Relaxed structures from a DFT study of an O vacancy near the interface of amorphous HfO2 on amorphous InGaZn4O7

They can include metastable forms and reference structures, such as a clean host or a free molecule. Learned potentials proposed many of the starting structures, and made any amorphous part.

A periodic cell (Ga11Hf40In11O156Zn44), relaxed in r2SCAN:
262
Lattice="11 0 0 0 11 0 0 0 26.5684" pbc="T T T"
O 4.368 8.614 0.161
O 10.945 7.123 0.556
O 2.942 6.476 0.668
In 1.449 2.496 0.92
O 6.749 8.978 0.942
O 9.711 9.509 0.891
Zn 7.349 7.128 1.142
Zn 0.145 10.797 1.132
O 6.163 5.579 1.33
Zn 5.85 1.816 1.455
O 1.282 4.479 1.479
Zn 2.835 8.358 1.451
O 1.835 9.947 1.558
In 7.976 10.535 1.574
O 5.131 10.989 1.559
Zn 4.412 6.035 1.983
O 10.834 1.594 2.15
O 7.756 1.506 2.189
Zn 10.193 7.964 2.195
Zn 3.303 0.01 2.258
Zn 5.534 9.144 2.537
O 2.593 1.81 2.552
O 5.36 3.282 2.6
O 8.889 4.213 2.602
Zn 6.905 4.395 2.708
Ga 9.22 2.433 2.767
O 8.444 7.309 2.805
O 4.2 7.824 2.897
Zn 1.444 5.226 3.208
O 3.438 5.44 3.623
O 0.155 6.624 3.643
O 7.069 9.997 3.569
In 3.688 3.235 3.747
Zn 0.979 1.738 3.837
O 10.3 9.288 3.936
In 9.07 5.743 4.109
O 4.04 10.552 4.096
Zn 5.836 0.289 4.36
O 1.648 3.572 4.367
O 9.507 1.948 4.549
Zn 8.246 8.747 4.486
O 7.146 4.842 4.643
Ga 3.64 7.045 4.628
Zn 10.064 0.085 4.711
Ga 0.449 8.067 4.776
O 2.259 8.446 4.775
O 5.008 2.074 5.031
Zn 6.374 3.339 5.471
Ga 3.106 9.949 5.492
O 5.153 7.352 5.634
O 8.285 7.21 5.673
Zn 1.065 4.648 5.918
O 10.071 4.976 5.854
Zn 9.525 3.114 6.125
Zn 6.571 6.091 6.1
O 8.814 10.359 6.052
Ga 0.98 1.238 6.241
O 2.408 6.061 6.273
O 5.994 10.839 6.378
O 0.084 7.926 6.568
O 2.726 0.493 6.698
Zn 4.588 1.276 6.728
Zn 5.598 8.895 6.715
O 7.716 2.435 6.825
Ga 7.673 0.511 6.922
O 0.504 2.937 6.914
O 5.349 4.478 6.885
O 3.58 9.155 7.118
In 9.48 6.566 7.317
Zn 10.142 9.537 7.303
O 10.995 0.295 7.529
Zn 3.725 5.283 7.502
Zn 2.018 7.605 7.548
O 7.642 5.496 7.968
In 6.561 3.612 8.412
O 6.43 8.298 8.368
Ga 2.725 10.373 8.41
O 5.094 1.97 8.458
O 7.688 0.259 8.738
Zn 0.655 3.876 8.661
O 10.72 5.577 8.72
O 9.406 8.392 8.741
O 1.454 9.085 8.768
O 2.613 4.167 8.897
O 3.518 6.861 8.878
Ga 0.254 0.956 9.229
Zn 3.334 2.443 9.305
O 2.11 0.874 9.437
Zn 4.665 8.344 9.389
Zn 5.764 0.519 9.569
In 6.767 6.424 9.615
O 4.212 10.24 9.631
O 10.695 2.59 9.767
In 7.722 9.332 9.816
O 5.36 4.857 10.041
In 10.963 8.951 10.244
O 10.215 10.918 10.328
Zn 8.297 1.336 10.416
O 7.37 3.093 10.391
In 3.311 5.521 10.481
Ga 10.329 5.917 10.458
O 6.074 7.978 10.847
O 8.473 6.123 10.879
O 4.081 2.074 11.081
O 0.57 7.141 11.054
O 6.907 10.993 11.081
Zn 5.61 3.344 11.397
O 8.986 8.9 11.491
In 3.438 10.976 11.548
Zn 8.456 4.256 11.612
Zn 10.812 2.603 11.712
O 10.459 4.542 11.702
O 1.668 9.853 11.871
O 2.311 4.593 12.093
O 3.73 6.905 12.115
Zn 2.082 7.992 12.166
Zn 9.529 10.653 12.213
O 9.111 1.601 12.271
Zn 2.755 2.665 12.434
Zn 8.349 7.405 12.542
Ga 5.207 7.941 12.565
O 4.78 9.734 12.62
Zn 6.447 10.78 12.949
O 1.028 1.826 12.963
Zn 0.569 5.455 13.079
O 5.159 4.016 13.177
O 6.592 7.034 13.411
O 3.733 0.931 13.481
O 8.199 4.104 13.535
Zn 3.499 5.125 13.629
Zn 1.104 10.877 13.684
O 6.566 1.623 13.779
O 1.414 7.133 13.761
Ga 8.302 2.276 13.853
O 9.586 6.663 13.872
O 10.258 9.98 13.865
Zn 6.512 5.097 13.961
Zn 10.773 8.129 14.342
O 7.208 9.588 14.289
O 2.965 3.2 14.408
O 10.943 4.275 14.636
Zn 4.12 10.251 14.622
Hf 4.829 2.235 14.691
O 4.552 8.201 14.744
O 2.213 9.719 14.87
Hf 1.143 2.695 14.994
O 9.344 1.53 15.174
Hf 9.293 5.266 15.348
O 3.114 5.752 15.443
Hf 2.602 7.714 15.42
Hf 8.786 10.331 15.37
Hf 6.536 7.85 15.538
O 1.017 0.853 15.595
O 7.275 5.894 15.606
O 4.795 0.684 16.025
O 5.104 3.762 16.047
O 8.503 8.345 16.115
O 8.207 3.757 16.217
O 0.671 7.923 16.162
O 7.569 0.451 16.553
O 10.291 9.992 16.615
O 1.829 3.316 16.816
Hf 1.342 10.278 16.871
O 5.394 6.566 17.024
O 5.906 9.099 17.029
Hf 3.387 4.634 17.135
O 9.827 6.024 17.125
Hf 8.741 2.073 17.224
O 2.927 8.781 17.183
Hf 6.604 4.711 17.375
Hf 10.127 8.028 17.48
Hf 5.866 0.067 17.68
O 1.951 0.706 18.091
O 10.248 3.514 18.07
Hf 4.484 7.921 18.198
O 10.155 1.026 18.301
O 7.245 2.849 18.326
O 2.977 6.233 18.322
Hf 0.905 2.306 18.531
O 4.888 4.266 18.509
O 0.36 9.387 18.649
O 7.686 5.794 18.732
O 8.766 8.663 18.925
O 7.487 0.279 19.027
O 4.727 9.884 18.972
O 5.084 1.495 19.218
O 2.31 3.805 19.224
Hf 9.56 5.109 19.193
O 0.269 6.836 19.315
Hf 9.354 10.608 19.58
O 5.639 7.426 19.846
Hf 4.18 3.232 20.1
Hf 1.832 5.676 20.093
Hf 7.197 1.989 20.33
Hf 7.661 7.711 20.321
O 8.642 3.633 20.383
Hf 1.065 8.78 20.391
O 0.623 2 20.533
O 2.744 7.573 20.621
O 2.381 10.319 20.58
Hf 4.34 10.976 20.561
O 10.938 4.672 20.748
O 8.972 1.122 20.859
O 8.964 6.402 20.948
O 5.886 3.418 21.122
O 10.868 10.349 21.065
O 3.32 1.673 21.205
O 3.561 5.004 21.196
O 8.344 9.514 21.291
O 6.145 0.52 21.441
Hf 10.001 2.743 21.585
Hf 4.677 7.38 21.68
Hf 1.569 0.719 21.867
O 4.684 9.447 21.899
O 10.94 7.993 22.072
O 6.69 7.998 22.184
O 1.391 5.949 22.319
Hf 10.206 5.897 22.484
O 7.837 2.539 22.678
O 5.726 5.884 22.651
Hf 6.547 10.053 22.75
Hf 9.86 9.875 22.857
O 10.822 1.161 22.962
O 1.724 3.271 23.001
Hf 6.524 4.07 22.991
O 1.627 9.734 23.027
O 10.282 3.946 23.214
Hf 2.949 4.696 23.152
O 3.549 7.283 23.371
O 8.256 5.493 23.459
Hf 1.52 7.72 23.475
O 8.255 10.895 23.557
O 4.604 3.485 23.652
O 2.319 1.009 23.824
O 8.815 8.276 23.798
Hf 7.092 7.084 24.114
O 5.689 0.593 24.237
Hf 0.522 2.474 24.523
O 10.94 6.729 24.481
O 6.007 8.885 24.528
Hf 7.737 1.508 24.667
O 10.756 9.685 24.749
Hf 4.029 1.895 24.883
Zn 9.116 4.147 24.912
O 2.446 5.68 24.873
O 7.163 3.578 24.989
Hf 1.807 10.438 25.036
O 9.524 2.092 25.123
O 5.58 6.111 25.264
O 2.128 8.419 25.301
Hf 3.898 7.167 25.484
O 2.366 2.903 25.647
O 10.953 4.119 25.747
Hf 9.836 8.106 25.659
O 3.634 0.031 25.789
O 8.168 7.021 25.931
O 0.785 0.878 26.115
Hf 5.525 10.183 26.09
O 7.269 0.347 26.289
Zn 5.899 4.411 26.29
O 5.092 2.613 26.396
Hf 1.077 5.639 26.414

A periodic cell (Ga11Hf40In11O156Zn44), relaxed in r2SCAN:
262
Lattice="11 0 0 0 11 0 0 0 26.5684" pbc="T T T"
O 4.385 8.611 0.149
O 10.947 7.099 0.551
O 2.95 6.472 0.672
In 1.48 2.488 0.896
O 6.77 8.963 0.922
O 9.72 9.48 0.886
Zn 7.336 7.102 1.112
Zn 0.155 10.773 1.078
O 6.17 5.548 1.325
Zn 5.889 1.787 1.437
O 1.287 4.466 1.484
Zn 2.852 8.357 1.452
O 1.857 9.953 1.51
O 5.155 10.974 1.538
In 7.992 10.508 1.57
Zn 4.426 6.027 1.984
O 10.876 1.561 2.074
Zn 3.315 0.041 2.192
Zn 10.171 7.909 2.179
O 7.809 1.436 2.311
Zn 5.531 9.149 2.5
O 2.599 1.828 2.554
O 5.389 3.238 2.586
Ga 9.305 2.374 2.749
O 8.902 4.133 2.666
Zn 6.915 4.368 2.706
O 8.424 7.245 2.792
O 4.23 7.817 2.889
Zn 1.47 5.213 3.213
O 3.454 5.44 3.625
O 0.115 6.56 3.643
O 7.057 9.964 3.584
Zn 0.972 1.822 3.834
In 3.729 3.227 3.756
O 10.251 9.223 3.924
O 3.988 10.585 4.044
In 9.063 5.69 4.137
Zn 5.791 0.246 4.392
O 1.699 3.572 4.409
Zn 8.152 8.616 4.407
O 9.926 1.865 4.513
O 7.101 4.879 4.623
Ga 3.621 7.073 4.621
O 2.193 8.41 4.612
Zn 9.884 10.957 4.652
Ga 0.404 8.002 4.775
O 5.033 2.076 5.043
Ga 2.747 10.09 5.241
Zn 6.386 3.363 5.489
O 8.288 7.18 5.668
O 5.073 7.4 5.705
Zn 1.077 4.665 5.94
O 10.075 4.942 5.872
Zn 6.532 6.14 6.103
Zn 9.618 3.039 6.161
O 8.848 10.398 6.151
O 2.394 6.105 6.267
Ga 1.27 1.232 6.415
O 6 10.862 6.387
O 0.092 7.937 6.577
O 7.79 2.435 6.744
Zn 4.673 1.318 6.782
Zn 5.384 8.992 6.758
O 0.524 2.908 6.888
O 5.365 4.518 6.877
O 3.332 9.489 6.923
Ga 7.661 0.528 6.968
In 9.484 6.571 7.332
O 2.869 1.147 7.429
Zn 10.194 9.566 7.355
Zn 3.725 5.31 7.484
O 0.194 0.251 7.611
Zn 2.008 7.668 7.558
O 7.641 5.54 7.975
In 6.595 3.671 8.428
O 6.364 8.357 8.355
O 5.259 2.034 8.508
Ga 2.67 10.478 8.482
Zn 0.67 3.851 8.661
O 10.713 5.547 8.715
O 9.412 8.389 8.746
O 7.701 0.29 8.77
O 3.522 6.905 8.844
O 2.623 4.159 8.876
O 1.496 9.078 8.857
Zn 3.312 2.357 9.19
Ga 0.243 0.928 9.34
Zn 4.646 8.377 9.459
In 6.755 6.478 9.613
O 4.205 10.269 9.614
Zn 5.74 0.576 9.667
O 2.029 0.783 9.838
O 10.667 2.589 9.759
In 7.724 9.363 9.802
O 5.365 4.909 10.029
In 10.964 8.948 10.305
O 10.12 10.89 10.331
Zn 8.287 1.37 10.424
O 7.383 3.134 10.413
In 3.303 5.519 10.444
Ga 10.311 5.902 10.449
O 8.459 6.129 10.872
O 6.07 8.013 10.864
O 4.085 2.105 11.024
O 0.555 7.106 11.063
O 6.921 10.998 11.111
Zn 5.582 3.366 11.359
O 8.963 8.88 11.494
In 3.317 10.99 11.531
Zn 8.437 4.277 11.637
Zn 10.799 2.61 11.719
O 10.438 4.538 11.707
O 1.579 9.794 11.928
O 2.3 4.601 12.07
O 3.723 6.9 12.089
Zn 2.073 7.955 12.169
Zn 9.447 10.643 12.221
O 9.106 1.607 12.283
Zn 2.755 2.674 12.388
Zn 8.318 7.395 12.538
Ga 5.176 7.958 12.579
O 4.711 9.747 12.59
O 1.026 1.83 12.958
Zn 6.382 10.787 12.951
Zn 0.567 5.448 13.061
O 5.15 4.019 13.163
O 3.719 0.953 13.45
O 6.563 7.033 13.413
O 8.19 4.111 13.559
Zn 3.489 5.129 13.609
Zn 1.048 10.871 13.689
O 6.552 1.625 13.784
O 1.395 7.118 13.773
Ga 8.286 2.278 13.854
O 9.559 6.666 13.874
O 10.21 9.979 13.869
Zn 6.491 5.094 13.967
Zn 10.753 8.129 14.323
O 7.161 9.591 14.289
O 2.956 3.216 14.39
O 10.937 4.276 14.633
Zn 4.083 10.269 14.596
Hf 4.812 2.244 14.673
O 4.525 8.205 14.718
O 2.191 9.727 14.877
Hf 1.141 2.698 14.977
O 9.321 1.53 15.179
Hf 9.284 5.263 15.339
O 3.112 5.759 15.435
Hf 2.583 7.717 15.417
Hf 8.747 10.331 15.367
Hf 6.511 7.847 15.528
O 0.989 0.86 15.591
O 7.264 5.896 15.608
O 4.768 0.69 16.012
O 5.104 3.768 16.038
O 8.473 8.348 16.112
O 8.202 3.763 16.231
O 0.647 7.945 16.153
O 7.538 0.463 16.545
O 10.253 10.004 16.618
O 1.833 3.313 16.809
Hf 1.313 10.277 16.86
O 5.379 6.567 17.018
O 5.876 9.102 17.014
Hf 3.387 4.633 17.117
O 9.817 6.027 17.123
Hf 8.732 2.07 17.221
O 2.904 8.772 17.187
Hf 6.6 4.714 17.373
Hf 10.098 8.034 17.463
Hf 5.843 0.069 17.664
O 1.94 0.696 18.082
O 10.249 3.514 18.068
Hf 4.469 7.921 18.192
O 10.148 1.031 18.301
O 7.24 2.854 18.329
O 2.97 6.223 18.318
Hf 0.905 2.303 18.519
O 4.884 4.263 18.501
O 0.332 9.387 18.644
O 7.681 5.805 18.741
O 8.749 8.658 18.922
O 7.484 0.276 19.014
O 4.722 9.878 18.97
O 5.081 1.487 19.211
O 2.309 3.793 19.227
Hf 9.561 5.105 19.187
O 0.277 6.834 19.323
Hf 9.352 10.601 19.569
O 5.628 7.414 19.837
Hf 4.18 3.224 20.09
Hf 1.837 5.668 20.086
Hf 7.199 1.98 20.316
Hf 7.654 7.684 20.302
O 8.641 3.628 20.383
Hf 1.059 8.765 20.375
O 0.624 1.99 20.526
O 2.744 7.566 20.619
O 2.382 10.306 20.571
Hf 4.343 10.964 20.56
O 10.939 4.664 20.743
O 8.972 1.112 20.854
O 8.97 6.394 20.942
O 5.889 3.406 21.116
O 10.867 10.336 21.058
O 3.323 1.663 21.196
O 3.571 5.001 21.192
O 8.338 9.507 21.292
O 6.151 0.51 21.436
Hf 10.003 2.731 21.575
Hf 4.678 7.367 21.672
Hf 1.572 0.708 21.852
O 4.694 9.433 21.895
O 10.944 7.981 22.067
O 6.696 7.975 22.169
O 1.398 5.936 22.317
Hf 10.214 5.884 22.471
O 7.846 2.524 22.681
O 5.729 5.872 22.655
Hf 6.575 10.031 22.722
Hf 9.87 9.861 22.85
O 10.83 1.148 22.957
O 1.736 3.26 22.992
Hf 6.533 4.058 22.979
O 1.629 9.722 23.019
Hf 2.959 4.687 23.146
O 10.292 3.932 23.208
O 8.264 5.477 23.446
O 3.556 7.271 23.369
Hf 1.528 7.709 23.464
O 4.616 3.474 23.644
O 8.267 10.876 23.567
O 2.342 0.994 23.806
O 8.824 8.256 23.788
Hf 7.097 7.066 24.101
O 5.708 0.585 24.241
Hf 0.532 2.463 24.509
O 10.954 6.712 24.477
O 6.037 8.881 24.515
Hf 7.747 1.503 24.656
O 10.765 9.668 24.744
Hf 4.045 1.882 24.866
Zn 9.127 4.137 24.901
O 2.461 5.661 24.876
O 7.17 3.571 24.982
Hf 1.824 10.425 25.02
O 9.533 2.085 25.12
O 5.588 6.109 25.267
O 2.136 8.405 25.292
Hf 3.901 7.157 25.483
O 2.382 2.896 25.629
Hf 9.846 8.083 25.642
O 10.966 4.104 25.744
O 3.65 0.019 25.779
O 8.18 6.993 25.918
O 0.802 0.87 26.079
Hf 5.544 10.179 26.066
O 7.269 0.384 26.323
Zn 5.897 4.395 26.276
O 5.098 2.597 26.39
Hf 1.088 5.623 26.412

A periodic cell (Ga11Hf40In11O156Zn44, charge +1, net moment 1 μB), relaxed in r2SCAN:
262
Lattice="11 0 0 0 11 0 0 0 26.5684" pbc="T T T"
O 4.359 8.613 0.158
O 10.941 7.112 0.554
O 2.93 6.474 0.662
In 1.464 2.496 0.868
O 6.737 8.976 0.932
O 9.701 9.499 0.885
Zn 7.326 7.122 1.117
Zn 0.143 10.783 1.073
O 6.154 5.568 1.331
Zn 5.848 1.791 1.424
Zn 2.811 8.36 1.428
O 1.282 4.467 1.478
O 1.807 9.939 1.593
In 7.97 10.517 1.567
O 5.104 10.983 1.557
Zn 4.403 6.045 1.966
O 10.81 1.606 2.05
Zn 3.273 0.02 2.248
Zn 10.178 7.949 2.176
O 7.75 1.447 2.33
Zn 5.494 9.154 2.511
O 2.542 1.817 2.566
O 5.365 3.245 2.589
O 8.877 4.18 2.628
Ga 9.235 2.414 2.714
Zn 6.884 4.388 2.707
O 8.43 7.288 2.797
O 4.181 7.819 2.891
Zn 1.457 5.25 3.186
O 3.438 5.432 3.615
O 0.14 6.616 3.642
O 7.055 9.975 3.565
In 3.685 3.231 3.726
Zn 0.863 1.929 3.754
O 10.278 9.282 3.926
In 9.056 5.729 4.11
O 4.042 10.537 4.065
Zn 5.826 0.289 4.341
O 1.656 3.599 4.406
Zn 8.146 8.653 4.435
O 9.823 1.923 4.52
Zn 9.827 0.004 4.636
O 7.126 4.839 4.635
Ga 3.631 7.045 4.617
Ga 0.43 8.064 4.769
O 2.239 8.444 4.765
O 4.985 2.073 5.019
Zn 6.335 3.347 5.46
Ga 3.105 9.937 5.455
O 5.131 7.363 5.639
O 8.256 7.187 5.668
Zn 1.042 4.719 5.922
O 10.046 4.971 5.85
Zn 6.543 6.088 6.1
O 8.735 10.335 6.07
Zn 9.512 3.116 6.155
Ga 1.003 1.345 6.338
O 2.4 6.09 6.268
O 5.953 10.847 6.368
O 2.678 0.511 6.575
O 0.049 7.924 6.554
Zn 4.559 1.281 6.712
Zn 5.578 8.902 6.729
O 7.725 2.425 6.761
Ga 7.622 0.508 6.94
O 0.493 3.008 6.928
O 5.327 4.484 6.875
O 3.562 9.204 7.11
In 9.447 6.578 7.325
Zn 10.12 9.543 7.29
O 10.901 0.356 7.454
Zn 3.714 5.312 7.508
Zn 1.984 7.619 7.549
O 7.616 5.501 7.969
O 5.076 1.976 8.434
In 6.532 3.628 8.411
O 6.404 8.309 8.378
Ga 2.707 10.37 8.406
O 7.648 0.28 8.749
Zn 0.652 3.913 8.708
O 10.702 5.6 8.715
O 9.377 8.406 8.729
O 1.383 9.13 8.709
O 2.603 4.194 8.893
O 3.483 6.894 8.875
Ga 0.205 0.967 9.192
O 2.068 0.924 9.279
Zn 3.321 2.466 9.293
Zn 4.652 8.352 9.423
Zn 5.721 0.541 9.589
In 6.754 6.435 9.628
O 4.169 10.25 9.644
O 10.678 2.602 9.753
In 7.696 9.346 9.825
O 5.336 4.867 10.024
In 10.94 8.958 10.237
O 10.194 10.924 10.296
Zn 8.256 1.346 10.432
O 7.345 3.107 10.38
In 3.292 5.545 10.485
Ga 10.316 5.934 10.46
O 8.463 6.133 10.877
O 6.061 7.988 10.86
O 0.573 7.154 11.026
O 6.873 0.001 11.085
O 4.062 2.058 11.056
Zn 5.586 3.354 11.391
O 8.979 8.912 11.483
Zn 8.447 4.265 11.609
In 3.45 10.965 11.585
Zn 10.802 2.606 11.705
O 10.455 4.548 11.687
O 1.659 9.867 11.839
O 2.308 4.591 12.086
O 3.717 6.926 12.1
Zn 2.066 8.007 12.163
Zn 9.53 10.662 12.209
O 9.101 1.602 12.26
Zn 2.747 2.662 12.431
Zn 8.343 7.42 12.549
Ga 5.194 7.939 12.598
O 4.788 9.737 12.641
O 1.019 1.824 12.95
Zn 6.452 10.782 12.965
Zn 0.56 5.45 13.08
O 5.15 4.015 13.168
O 6.594 7.023 13.407
O 3.728 0.94 13.48
O 8.194 4.102 13.524
Zn 3.485 5.112 13.634
O 1.409 7.129 13.747
Zn 1.095 10.881 13.687
O 6.564 1.625 13.781
Ga 8.301 2.278 13.856
O 9.586 6.659 13.861
O 10.259 9.976 13.854
Zn 6.508 5.089 13.958
Zn 10.77 8.124 14.342
O 7.221 9.575 14.28
O 2.958 3.199 14.403
O 10.935 4.268 14.625
Zn 4.122 10.251 14.638
Hf 4.827 2.238 14.693
O 4.558 8.184 14.724
O 2.216 9.711 14.848
Hf 1.138 2.692 14.991
O 9.351 1.524 15.165
Hf 9.291 5.264 15.344
O 3.107 5.748 15.441
Hf 2.6 7.708 15.407
Hf 8.792 10.323 15.369
Hf 6.543 7.841 15.538
O 1.022 0.846 15.585
O 7.276 5.886 15.603
O 4.793 0.678 16.017
O 5.101 3.764 16.04
O 8.509 8.335 16.113
O 8.207 3.748 16.203
O 0.675 7.909 16.153
O 7.572 0.445 16.545
O 10.3 9.981 16.608
O 1.822 3.315 16.81
Hf 1.349 10.272 16.867
O 5.396 6.562 17.018
O 5.905 9.095 17.018
Hf 3.381 4.634 17.137
O 9.828 6.014 17.121
Hf 8.742 2.069 17.216
O 2.935 8.779 17.163
Hf 6.604 4.706 17.37
Hf 10.136 8.018 17.479
Hf 5.868 0.061 17.674
O 1.952 0.703 18.083
O 10.242 3.505 18.068
Hf 4.486 7.917 18.189
O 10.155 1.017 18.291
O 7.246 2.845 18.317
O 2.978 6.235 18.322
Hf 0.903 2.302 18.522
O 4.887 4.262 18.501
O 0.377 9.374 18.639
O 7.684 5.793 18.726
O 8.775 8.658 18.925
O 7.485 0.271 19.021
O 4.729 9.879 18.964
O 5.091 1.49 19.213
O 2.31 3.804 19.215
Hf 9.558 5.105 19.187
O 0.263 6.823 19.306
Hf 9.353 10.605 19.572
O 5.635 7.42 19.841
Hf 4.181 3.228 20.093
Hf 1.828 5.671 20.091
Hf 7.193 1.982 20.317
Hf 7.659 7.703 20.31
O 8.634 3.628 20.383
Hf 1.066 8.776 20.389
O 0.616 1.995 20.523
O 2.736 7.564 20.63
O 2.383 10.315 20.57
Hf 4.343 10.969 20.554
O 10.931 4.665 20.747
O 8.968 1.115 20.855
O 8.958 6.394 20.944
O 5.888 3.412 21.116
O 10.863 10.341 21.055
O 3.319 1.669 21.187
O 3.561 4.997 21.195
O 8.335 9.512 21.292
O 6.145 0.516 21.44
Hf 9.996 2.737 21.576
Hf 4.676 7.37 21.674
Hf 1.568 0.719 21.846
O 4.687 9.438 21.892
O 10.935 7.978 22.068
O 6.691 7.986 22.178
O 1.388 5.934 22.318
Hf 10.201 5.888 22.475
O 7.839 2.526 22.687
O 5.726 5.878 22.658
Hf 6.555 10.04 22.734
Hf 9.86 9.865 22.849
O 10.821 1.146 22.956
O 1.717 3.252 22.971
Hf 6.524 4.061 22.982
O 1.615 9.719 23.006
Hf 2.941 4.676 23.144
O 10.282 3.933 23.214
O 3.552 7.285 23.369
O 8.257 5.48 23.457
Hf 1.522 7.705 23.464
O 4.605 3.474 23.639
O 8.254 10.874 23.576
O 2.34 0.995 23.794
O 8.82 8.256 23.788
Hf 7.089 7.073 24.104
O 5.693 0.586 24.244
Hf 0.514 2.471 24.498
O 10.946 6.712 24.484
O 6.013 8.882 24.526
Hf 7.737 1.506 24.658
O 10.754 9.678 24.745
Hf 4.035 1.881 24.859
Zn 9.111 4.14 24.908
O 2.446 5.675 24.865
O 7.155 3.571 24.988
Hf 1.809 10.429 24.998
O 9.522 2.084 25.126
O 5.579 6.112 25.271
O 2.124 8.415 25.291
Hf 3.894 7.164 25.474
O 2.366 2.908 25.604
Hf 9.837 8.09 25.641
O 10.953 4.104 25.75
O 3.627 0.022 25.78
O 8.167 7.013 25.926
O 0.799 0.871 26.085
Hf 5.517 10.18 26.076
O 7.234 0.404 26.337
Zn 5.881 4.404 26.276
O 5.064 2.615 26.392
Hf 1.072 5.633 26.399
